Relaxed surfaces of Fe4AuPt3 (P4/mmm)

Miller indices refer to the conventional cell with roughly a = 5.5 Å, c = 3.8 Å. A slab's termination, or an adsorbate's site, needn't be the most stable one. Unless it was free, the lattice is the bulk crystal's, which may come from another functional.

A (201) slab (5 Au, 20 Fe and 15 Pt atoms, net moment 69.7 μB), relaxed in r2SCAN:
40
Lattice="5.4588 0 0 0 9.3565 0 0 0 23.148" pbc="T T F"
Au 0 6.244 7.047
Pt 2.729 1.51 7.156
Pt 0 1.568 7.186
Pt 2.729 6.266 7.182
Fe 1.41 8.539 7.211
Fe 4.049 8.539 7.211
Fe 1.396 3.797 7.251
Fe 4.063 3.797 7.251
Fe 1.408 2.275 9.29
Fe 4.051 2.275 9.29
Pt 0 4.588 9.349
Fe 1.376 6.91 9.344
Fe 4.083 6.91 9.344
Pt 2.729 4.586 9.366
Au 0 9.268 9.396
Pt 2.729 9.265 9.39
Fe 1.396 5.352 11.519
Fe 4.063 5.352 11.519
Fe 1.396 0.621 11.629
Fe 4.063 0.621 11.629
Au 0 2.987 11.574
Pt 2.729 2.987 11.574
Pt 0 7.665 11.574
Pt 2.729 7.665 11.574
Pt 0 1.385 13.799
Pt 2.729 1.388 13.782
Au 0 6.062 13.752
Pt 2.729 6.065 13.758
Fe 1.376 8.421 13.804
Fe 4.083 8.421 13.804
Fe 1.408 3.698 13.858
Fe 4.051 3.698 13.858
Fe 1.396 2.176 15.897
Fe 4.063 2.176 15.897
Fe 1.41 6.791 15.937
Fe 4.049 6.791 15.937
Pt 0 4.406 15.962
Pt 2.729 4.464 15.992
Pt 2.729 9.064 15.966
Au 0 9.086 16.101

A (100) slab (2 Au, 8 Fe and 6 Pt atoms, net moment 28.4 μB), relaxed in r2SCAN with the first 8 atoms held:
16
Lattice="3.7995 0 0 0 5.4588 0 0 0 23.7354" pbc="T T F"
Fe 1.9 1.402 9.764
Fe 1.9 4.057 9.764
Au 0 0 11.167
Pt 0 2.729 11.167
Fe 1.9 1.402 12.569
Fe 1.9 4.057 12.569
Pt 0 0 13.896
Pt 0 2.729 13.896
Fe 1.9 1.367 7.323
Fe 1.9 4.092 7.323
Pt 0 0 8.343
Pt 0 2.729 8.361
Fe 1.9 1.322 15.315
Fe 1.9 4.137 15.315
Pt 0 2.729 16.558
Au 0 0 16.78

A (111) slab (4 Au, 16 Fe and 12 Pt atoms, net moment 56.5 μB), relaxed in r2SCAN with the first 16 atoms held:
32
Lattice="6.6509 0 0 2.1705 6.2868 0 0 0 23.7345" pbc="T T F"
Fe 4.546 0.805 9.818
Pt 6.721 2.42 9.818
Fe 2.244 4.035 9.818
Pt 4.48 5.563 9.818
Fe 0.074 0.052 11.134
Au 2.31 1.646 11.172
Fe 4.546 3.24 11.209
Pt 6.721 4.79 11.172
Pt 4.55 0.873 12.526
Fe 6.725 2.488 12.526
Pt 2.31 4.016 12.526
Fe 4.546 5.545 12.526
Fe 6.725 4.792 13.842
Au 0.139 0.099 13.879
Fe 2.376 1.693 13.917
Pt 4.55 3.243 13.879
Fe 6.766 2.35 7.247
Fe 4.43 5.629 7.247
Pt 4.357 0.729 7.263
Pt 2.111 3.881 7.263
Au 4.543 3.238 8.302
Pt 0.103 0.073 8.368
Fe 2.279 1.624 8.424
Fe 6.731 4.797 8.477
Fe 4.536 0.926 15.244
Fe 2.356 3.985 15.244
Pt 6.752 2.461 15.329
Pt 4.53 5.579 15.329
Fe 4.556 3.247 16.411
Fe 0.262 0.187 16.502
Pt 2.467 1.758 16.464
Au 6.952 4.954 16.541

A (110) slab (3 Au, 12 Fe and 9 Pt atoms, net moment 41.8 μB), relaxed in r2SCAN with the first 8 atoms held:
24
Lattice="3.7995 0 0 0 7.72 0 0 0 23.9231" pbc="T T F"
Pt 0 1.93 11.023
Fe 1.9 3.86 10.97
Pt 0 5.79 11.023
Fe 1.9 0 11.076
Pt 0 0 12.953
Fe 1.9 1.877 12.953
Au 0 3.86 12.953
Fe 1.9 5.843 12.953
Fe 1.9 0 7.115
Pt 0 1.914 7.207
Fe 1.9 3.86 7.202
Pt 0 5.806 7.207
Au 0 0 9.113
Fe 1.9 1.976 9.053
Pt 0 3.86 9.087
Fe 1.9 5.744 9.053
Fe 1.9 0 14.848
Pt 0 1.907 14.885
Fe 1.9 3.86 14.94
Pt 0 5.813 14.885
Fe 1.9 2.075 16.715
Pt 0 3.86 16.741
Fe 1.9 5.645 16.715
Au 0 0 16.878
